Relaxed surfaces of O11Ti8Mg8Hg4 (R-3m)

Miller indices refer to the conventional cell with roughly a = 3.0 Å, c = 149.4 Å. A slab's termination, or an adsorbate's site, needn't be the most stable one. Unless it was free, the lattice is the bulk crystal's, which may come from another functional.

A (0001) slab (4 Hg, 8 Mg, 11 O and 8 Ti atoms), relaxed in r2SCAN with the first 27 atoms held:
31
Lattice="2.992 0 0 -1.496 2.5912 0 0 0 61.6821" pbc="T T F"
Mg 0 1.727 12.747
O 1.496 0.864 13.977
Mg 0 0 15.196
O 0 1.727 16.398
Mg 1.496 0.864 17.619
O 0 0 18.82
Mg 0 1.727 20.042
O 1.496 0.864 21.219
Ti 0 0 22.597
Ti 0 1.727 24.791
O 1.496 0.864 26.066
Ti 0 0 27.344
Ti 0 1.727 29.575
O 1.496 0.864 30.841
Ti 0 0 32.107
Ti 0 1.727 34.338
O 1.496 0.864 35.616
Ti 0 0 36.891
Ti 0 1.727 39.085
O 1.496 0.864 40.463
Mg 0 0 41.64
O 0 1.727 42.862
Mg 1.496 0.864 44.063
O 0 0 45.284
Mg 0 1.727 46.486
O 1.496 0.864 47.706
Mg 0 0 48.935
Hg 0 0 7.414
Hg 0 0 10.397
Hg 0 1.727 51.285
Hg 0 1.727 54.268
